Relaxed crystal structures

Na3AlP2 (Ibam), relaxed in HSE06+D3:
{"group": "Ibam", "cell": {"a": 13.082, "b": 6.374, "c": 5.867}, "sites": [["Al", "4a", 0, 0, 0.25], ["Na", "4b", 0.5, 0, 0.25], ["Na", "8j", 0.3149, 0.2804, 0], ["P", "8j", 0.1057, 0.2012, 0]]}

P4S (Pmmn), relaxed in r2SCAN+rVV10:
{"group": "Pmmn", "origin": 2, "cell": {"a": 11.181, "b": 3.319, "c": 6.004}, "sites": [["S", "2a", 0.25, 0.25, 0.0372], ["P", "4f", 0.3952, 0.25, 0.8139], ["P", "4f", 0.6499, 0.25, 0.4195]]}

PS (C2/m), relaxed in HSE06+D3:
{"group": "C2/m", "cell": {"a": 12.284, "b": 3.136, "c": 4.433, "beta": 101.37}, "sites": [["P", "4i", 0.0797, 0, 0.918], ["S", "4i", 0.6505, 0, 0.223]]}

P4S (Amm2), relaxed in HSE06+D3:
{"group": "Amm2", "cell": {"a": 3.29, "b": 11.347, "c": 5.489}, "sites": [["S", "2a", 0, 0, 0.468], ["P", "4d", 0, 0.142, 0.2252], ["P", "4e", 0.5, 0.0982, -0.0273]]}

SbPS4 (C2221), relaxed in HSE06+D3:
{"group": "C222_1", "cell": {"a": 10.436, "b": 5.837, "c": 9.478}, "sites": [["Sb", "4a", 0.2046, 0, 0], ["P", "4b", 0, 0.9477, 0.25], ["S", "8c", 0.1596, 0.1406, 0.2647], ["S", "8c", 0.0338, 0.7321, 0.0826]]}

Si2PS3 (P2/m), relaxed in HSE06+D3:
{"group": "P2/m", "cell": {"a": 5.835, "b": 3.409, "c": 12.848, "beta": 95.14}, "sites": [["P", "2m", 0.1579, 0, 0.0561], ["Si", "2n", 0.0365, 0.5, 0.1498], ["Si", "2n", 0.8236, 0.5, 0.3317], ["S", "2n", 0.1792, 0.5, 0.308], ["S", "2n", 0.6791, 0.5, 0.1742], ["S", "2m", 0.721, 0, 0.4191]]}

P2S (C2221), relaxed in r2SCAN+rVV10:
{"group": "C222_1", "cell": {"a": 6.805, "b": 9.243, "c": 4.569}, "sites": [["S", "4a", 0.3165, 0, 0], ["P", "8c", 0.1483, 0.0948, 0.3441]]}

P4S (Amm2), relaxed in r2SCAN:
{"group": "Amm2", "cell": {"a": 3.325, "b": 12.423, "c": 6.029}, "sites": [["S", "2a", 0, 0, 0.4455], ["P", "4d", 0, 0.1303, 0.2229], ["P", "4e", 0.5, 0.0905, -0.009]]}

AsPS4 (C2221), relaxed in HSE06+D3:
{"group": "C222_1", "cell": {"a": 10.438, "b": 5.813, "c": 9.425}, "sites": [["As", "4a", 0.1796, 0, 0], ["P", "4b", 0, 0.9605, 0.25], ["S", "8c", 0.1592, 0.1534, 0.252], ["S", "8c", 0.0301, 0.7422, 0.0804]]}
